Relaxed structures: P63/mmc Mg(0001) on I4/mmm TiGa3(001)

5 cells of Mg(0001) on 3 of TiGa3(001), with [1-100] along [110]; the film is strained by +1.3% and −2.5% in the plane and +0.4% along its normal. The learned potential PET-MAD placed the film on the substrate, for up to three pairs of terminations. DFT then relaxed up to 6 Å on each side of the interface, with the rest of the substrate held and the rest of the film rigid, and the same atoms of each slab alone.

The interface (Ga27Mg25Ti9), relaxed in r2SCAN+rVV10:
61
Lattice="3.7507 3.7507 0 -7.5015 3.7507 0 0 0 38.4" pbc="T T F"
Ga -3.749 1.879 7.36
Ga 0.002 1.879 7.36
Ga -5.626 3.753 7.355
Ga -1.876 3.754 7.355
Ga 1.875 3.753 7.355
Ga -3.749 5.629 7.36
Ga -1.871 1.872 9.486
Ga -5.622 5.623 9.486
Ga -1.871 5.623 9.486
Ti -3.75 3.745 9.6
Ti 0.001 3.745 9.6
Ti -3.75 7.496 9.6
Ga -3.748 1.877 11.698
Ga 0.003 1.877 11.698
Ga -5.626 3.752 11.698
Ga -1.875 3.752 11.698
Ga 1.876 3.752 11.698
Ga -3.748 5.627 11.698
Ti -1.874 1.879 13.879
Ga -3.753 3.747 13.897
Ga 0.003 3.751 13.897
Ti -5.628 5.623 13.875
Ti -1.876 5.619 13.876
Ga -3.752 7.498 13.894
Ga 1.882 3.757 16.047
Ga -3.74 1.881 16.06
Ga 0.002 1.877 16.075
Ga -5.643 3.728 16.053
Ga -1.867 3.756 16.069
Ga -3.767 5.608 16.063
Ti -3.778 3.734 18.189
Ti 0.043 3.786 18.196
Ti -3.767 7.47 18.179
Ga 1.865 1.867 18.345
Ga -1.856 1.891 18.402
Ga -1.879 5.611 18.368
Mg -3.903 2.07 20.68
Mg 2.021 3.654 20.67
Mg -6.15 4.287 20.73
Mg -3.281 5.176 20.727
Mg -0.957 2.899 20.811
Mg -2.227 1.608 23.332
Mg 0.798 2.355 23.331
Mg -4.473 3.851 23.33
Mg -1.493 4.643 23.331
Mg -3.746 6.869 23.336
Mg -3.928 2.15 25.929
Mg -0.927 2.9 25.929
Mg 2.074 3.65 25.929
Mg -6.178 4.4 25.929
Mg -3.178 5.15 25.929
Mg -2.216 1.608 28.531
Mg 0.785 2.358 28.531
Mg -4.466 3.859 28.531
Mg -1.465 4.609 28.531
Mg -3.716 6.859 28.531
Mg -3.928 2.149 31.156
Mg -0.927 2.899 31.156
Mg 2.073 3.649 31.156
Mg -6.179 4.399 31.156
Mg -3.178 5.15 31.156

The strained slab of P63/mmc Mg(0001) alone (Mg25), relaxed in r2SCAN+rVV10:
25
Lattice="3.7507 3.7507 0 -7.5015 3.7507 0 0 0 24" pbc="T T F"
Mg -3.935 2.138 6.727
Mg -0.934 2.888 6.727
Mg 2.066 3.639 6.727
Mg -6.186 4.389 6.728
Mg -3.185 5.139 6.727
Mg -2.228 1.605 9.4
Mg 0.773 2.356 9.4
Mg -4.478 3.856 9.4
Mg -1.478 4.606 9.4
Mg -3.728 6.856 9.4
Mg -3.932 2.14 11.997
Mg -0.932 2.891 11.997
Mg 2.069 3.641 11.997
Mg -6.183 4.391 11.997
Mg -3.182 5.141 11.997
Mg -2.22 1.599 14.599
Mg 0.781 2.349 14.599
Mg -4.471 3.85 14.599
Mg -1.47 4.6 14.599
Mg -3.72 6.85 14.599
Mg -3.933 2.14 17.223
Mg -0.932 2.89 17.223
Mg 2.069 3.64 17.223
Mg -6.183 4.39 17.223
Mg -3.182 5.141 17.223

The interface (Ga27Mg25Ti9), relaxed in r2SCAN+rVV10:
61
Lattice="3.7507 3.7507 0 -7.5015 3.7507 0 0 0 38.4" pbc="T T F"
Ga -3.746 3.735 7.337
Ga 0.005 3.735 7.337
Ga -3.746 7.486 7.337
Ti -1.871 1.864 7.653
Ti -5.622 5.615 7.653
Ti -1.871 5.615 7.653
Ga 0.003 1.872 9.746
Ga -5.62 3.747 9.745
Ga -1.869 3.747 9.745
Ga 1.882 3.747 9.745
Ga -3.748 5.623 9.746
Ga 0.003 5.623 9.746
Ga -1.873 1.871 11.878
Ga -5.623 5.622 11.878
Ga -1.873 5.622 11.878
Ti -3.75 3.747 11.994
Ti 0.001 3.747 11.994
Ti -3.75 7.498 11.994
Ga -0.001 1.865 14.13
Ga -5.631 3.747 14.136
Ga -1.874 3.748 14.127
Ga 1.878 3.744 14.136
Ga -3.75 5.626 14.131
Ga 0.002 5.623 14.123
Ga -3.749 3.748 16.233
Ga -0.002 3.746 16.232
Ti -1.875 1.865 16.309
Ti -1.875 5.629 16.312
Ga -3.752 7.495 16.282
Ti -5.63 5.619 16.37
Ga -1.877 3.744 18.349
Ga -0.001 5.622 18.348
Ga -0.02 1.885 18.416
Ga -5.611 3.731 18.431
Ga 1.863 3.765 18.432
Ga -3.732 5.611 18.426
Mg 1.869 1.889 20.643
Mg -3.447 3.458 20.668
Mg -0.314 4.089 20.677
Mg -1.135 1.169 20.854
Mg -2.621 6.396 20.862
Mg -3.932 5.13 23.348
Mg 0.578 0.632 23.373
Mg -1.677 2.901 23.357
Mg 1.326 3.614 23.352
Mg -0.898 5.868 23.357
Mg -1.115 1.167 25.954
Mg 1.886 1.917 25.954
Mg -3.365 3.418 25.954
Mg -0.364 4.168 25.954
Mg -2.615 6.418 25.954
Mg 0.598 0.626 28.556
Mg -1.653 2.876 28.556
Mg 1.348 3.627 28.556
Mg -3.903 5.127 28.556
Mg -0.903 5.877 28.556
Mg -1.115 1.167 31.18
Mg 1.886 1.917 31.18
Mg -3.365 3.417 31.18
Mg -0.365 4.167 31.18
Mg -2.615 6.418 31.18
